Relaxed structures from a DFT study of CH3N(CH)CH2 adsorbed on Al-terminated RuAl(100)

They can include metastable forms and reference structures, such as a clean host or a free molecule. Learned potentials proposed many of the starting structures, and made any amorphous part.

A slab (Al48C3H6NRu36), relaxed in rev-vdW-DF2 with the first 48 atoms held:
94
Lattice="10.7907 0 0 -4.1503 9.9606 0 0 0 27.5" pbc="T T F"
Al 0 0 6
Al 4.15 0.83 6
Al 8.3 1.66 6
Al 1.66 2.49 6
Al 5.81 3.32 6
Al -0.83 4.15 6
Al 3.32 4.98 6
Al 7.471 5.81 6
Al 0.83 6.64 6
Al 4.98 7.471 6
Al -1.66 8.3 6
Al 2.49 9.131 6
Ru 2.075 0.415 7.496
Ru 6.225 1.245 7.496
Ru -0.415 2.075 7.496
Ru 3.735 2.905 7.496
Ru 7.886 3.735 7.496
Ru 1.245 4.565 7.496
Ru 5.395 5.395 7.496
Ru -1.245 6.225 7.496
Ru 2.905 7.056 7.496
Ru 7.055 7.886 7.496
Ru 0.415 8.716 7.496
Ru 4.565 9.546 7.496
Al 0 0 8.993
Al 4.15 0.83 8.993
Al 8.3 1.66 8.993
Al 1.66 2.49 8.993
Al 5.81 3.32 8.993
Al -0.83 4.15 8.993
Al 3.32 4.98 8.993
Al 7.471 5.81 8.993
Al 0.83 6.64 8.993
Al 4.98 7.471 8.993
Al -1.66 8.3 8.993
Al 2.49 9.131 8.993
Ru 2.075 0.415 10.489
Ru 6.225 1.245 10.489
Ru -0.415 2.075 10.489
Ru 3.735 2.905 10.489
Ru 7.886 3.735 10.489
Ru 1.245 4.565 10.489
Ru 5.395 5.395 10.489
Ru -1.245 6.225 10.489
Ru 2.905 7.056 10.489
Ru 7.055 7.886 10.489
Ru 0.415 8.716 10.489
Ru 4.565 9.546 10.489
Al 4.149 0.839 11.967
Al 8.294 1.675 11.993
Al 1.673 2.495 11.97
Al 5.828 3.32 11.99
Al -0.84 4.154 11.976
Al 3.317 4.973 11.969
Al 7.482 5.788 12.002
Al 0.82 6.636 11.967
Al 4.983 7.472 11.961
Al -1.665 8.297 11.966
Al 2.487 9.137 11.963
Al -4.147 9.952 11.964
Ru 2.083 0.416 13.519
Ru 6.219 1.264 13.522
Ru -0.409 2.071 13.494
Ru 1.251 4.569 13.526
Ru 5.403 5.39 13.494
Ru -1.262 6.226 13.543
Ru 2.893 7.058 13.515
Ru 7.056 7.877 13.526
Ru 0.409 8.717 13.506
Ru 4.563 9.539 13.508
Ru 3.746 2.909 13.557
Ru 7.911 3.722 13.599
Al 10.788 0.001 14.772
Al 4.167 0.827 14.794
Al 1.639 2.488 14.786
Al -0.815 4.17 14.805
Al 3.346 4.996 14.786
Al 0.811 6.644 14.787
Al 4.977 7.458 14.761
Al -1.665 8.3 14.791
Al 2.48 9.146 14.773
Al 8.3 1.546 14.89
Al 5.81 3.353 14.907
Al 7.444 5.856 14.978
C 8.151 3.203 15.907
H 9.037 3.436 16.576
N 6.92 3.692 16.604
C 7.074 5.164 16.856
H 6.14 5.552 17.299
H 6.524 1.863 17.59
H 7.885 5.29 17.601
C 6.643 2.928 17.838
H 5.717 3.307 18.297
H 7.476 3.046 18.552

A slab (Al48C3H6NRu36), relaxed in rev-vdW-DF2 with the first 48 atoms held:
94
Lattice="10.7907 0 0 -4.1503 9.9606 0 0 0 27.5" pbc="T T F"
Al 0 0 6
Al 4.15 0.83 6
Al 8.3 1.66 6
Al 1.66 2.49 6
Al 5.81 3.32 6
Al -0.83 4.15 6
Al 3.32 4.98 6
Al 7.471 5.81 6
Al 0.83 6.64 6
Al 4.98 7.471 6
Al -1.66 8.3 6
Al 2.49 9.131 6
Ru 2.075 0.415 7.496
Ru 6.225 1.245 7.496
Ru -0.415 2.075 7.496
Ru 3.735 2.905 7.496
Ru 7.886 3.735 7.496
Ru 1.245 4.565 7.496
Ru 5.395 5.395 7.496
Ru -1.245 6.225 7.496
Ru 2.905 7.056 7.496
Ru 7.055 7.886 7.496
Ru 0.415 8.716 7.496
Ru 4.565 9.546 7.496
Al 0 0 8.993
Al 4.15 0.83 8.993
Al 8.3 1.66 8.993
Al 1.66 2.49 8.993
Al 5.81 3.32 8.993
Al -0.83 4.15 8.993
Al 3.32 4.98 8.993
Al 7.471 5.81 8.993
Al 0.83 6.64 8.993
Al 4.98 7.471 8.993
Al -1.66 8.3 8.993
Al 2.49 9.131 8.993
Ru 2.075 0.415 10.489
Ru 6.225 1.245 10.489
Ru -0.415 2.075 10.489
Ru 3.735 2.905 10.489
Ru 7.886 3.735 10.489
Ru 1.245 4.565 10.489
Ru 5.395 5.395 10.489
Ru -1.245 6.225 10.489
Ru 2.905 7.056 10.489
Ru 7.055 7.886 10.489
Ru 0.415 8.716 10.489
Ru 4.565 9.546 10.489
Al 0.003 0.001 11.961
Al 4.146 0.827 11.966
Al 8.298 1.666 11.963
Al 1.664 2.482 11.964
Al 5.809 3.329 11.967
Al -0.837 4.165 11.992
Al 3.333 4.985 11.971
Al 7.488 5.81 11.99
Al 0.82 6.644 11.977
Al 4.977 7.463 11.969
Al -1.649 8.278 12.001
Al 2.481 9.127 11.968
Ru 2.076 0.406 13.526
Ru 6.22 1.246 13.506
Ru -0.417 2.068 13.507
Ru 3.743 2.906 13.519
Ru 7.879 3.754 13.521
Ru 1.251 4.562 13.494
Ru 2.911 7.059 13.526
Ru 7.063 7.88 13.494
Ru 0.399 8.716 13.542
Ru 4.553 9.548 13.515
Ru 5.406 5.399 13.557
Ru -1.219 6.212 13.598
Al 4.145 0.83 14.791
Al 8.29 1.675 14.773
Al 1.658 2.491 14.772
Al 5.827 3.317 14.794
Al 3.3 4.978 14.786
Al 0.845 6.661 14.806
Al 5.007 7.486 14.786
Al 2.471 9.135 14.787
Al 6.638 9.948 14.761
Al -0.831 4.036 14.89
Al 7.471 5.843 14.907
Al -1.687 8.347 14.978
C -0.981 5.692 15.908
H -0.097 5.923 16.579
N -2.212 6.183 16.604
C -2.056 7.654 16.856
H -2.987 8.043 17.303
H 8.182 4.354 17.594
H -1.243 7.779 17.599
C 8.3 5.42 17.839
H 7.375 5.8 18.297
H -1.657 5.538 18.553

A slab (Al48C3H6NRu36), relaxed in rev-vdW-DF2 with the first 48 atoms held:
94
Lattice="10.7907 0 0 -4.1503 9.9606 0 0 0 27.5" pbc="T T F"
Al 0 0 6
Al 4.15 0.83 6
Al 8.3 1.66 6
Al 1.66 2.49 6
Al 5.81 3.32 6
Al -0.83 4.15 6
Al 3.32 4.98 6
Al 7.471 5.81 6
Al 0.83 6.64 6
Al 4.98 7.471 6
Al -1.66 8.3 6
Al 2.49 9.131 6
Ru 2.075 0.415 7.496
Ru 6.225 1.245 7.496
Ru -0.415 2.075 7.496
Ru 3.735 2.905 7.496
Ru 7.886 3.735 7.496
Ru 1.245 4.565 7.496
Ru 5.395 5.395 7.496
Ru -1.245 6.225 7.496
Ru 2.905 7.056 7.496
Ru 7.055 7.886 7.496
Ru 0.415 8.716 7.496
Ru 4.565 9.546 7.496
Al 0 0 8.993
Al 4.15 0.83 8.993
Al 8.3 1.66 8.993
Al 1.66 2.49 8.993
Al 5.81 3.32 8.993
Al -0.83 4.15 8.993
Al 3.32 4.98 8.993
Al 7.471 5.81 8.993
Al 0.83 6.64 8.993
Al 4.98 7.471 8.993
Al -1.66 8.3 8.993
Al 2.49 9.131 8.993
Ru 2.075 0.415 10.489
Ru 6.225 1.245 10.489
Ru -0.415 2.075 10.489
Ru 3.735 2.905 10.489
Ru 7.886 3.735 10.489
Ru 1.245 4.565 10.489
Ru 5.395 5.395 10.489
Ru -1.245 6.225 10.489
Ru 2.905 7.056 10.489
Ru 7.055 7.886 10.489
Ru 0.415 8.716 10.489
Ru 4.565 9.546 10.489
Al 0.012 0.004 11.972
Al 4.148 0.831 11.985
Al 8.296 1.659 11.972
Al 1.667 2.488 11.973
Al 5.811 3.325 11.989
Al -0.84 4.147 11.969
Al 3.325 4.977 11.972
Al 7.465 5.805 11.972
Al 0.829 6.647 11.967
Al 4.981 7.458 11.971
Al -1.662 8.305 11.969
Al 2.49 9.137 11.971
Ru 6.206 1.262 13.526
Ru -0.408 2.076 13.523
Ru 3.754 2.89 13.52
Ru 7.868 3.73 13.539
Ru 1.232 4.573 13.517
Ru -1.248 6.225 13.519
Ru 2.904 7.06 13.523
Ru 7.056 7.884 13.52
Ru 0.408 8.733 13.515
Ru 4.574 9.536 13.524
Ru 2.098 0.417 13.552
Ru 5.399 5.372 13.555
Al 0.013 0.002 14.788
Al 8.293 1.653 14.771
Al 1.69 2.504 14.787
Al -0.848 4.144 14.789
Al 3.311 4.961 14.768
Al 7.47 5.809 14.796
Al 0.826 6.664 14.784
Al 4.982 7.451 14.791
Al -1.653 8.3 14.796
Al 2.476 9.153 14.78
Al 4.148 0.85 14.99
Al 5.801 3.303 15.013
C 4.822 0.771 16.889
C 5.539 3.089 17.069
H 4.559 3.564 17.251
H 0.712 9.762 17.412
N 5.474 1.712 17.55
H 6.287 3.631 17.666
H 7.375 1.596 18.434
C 6.322 1.404 18.701
H 6.209 0.349 18.977
H 6.056 2.049 19.551
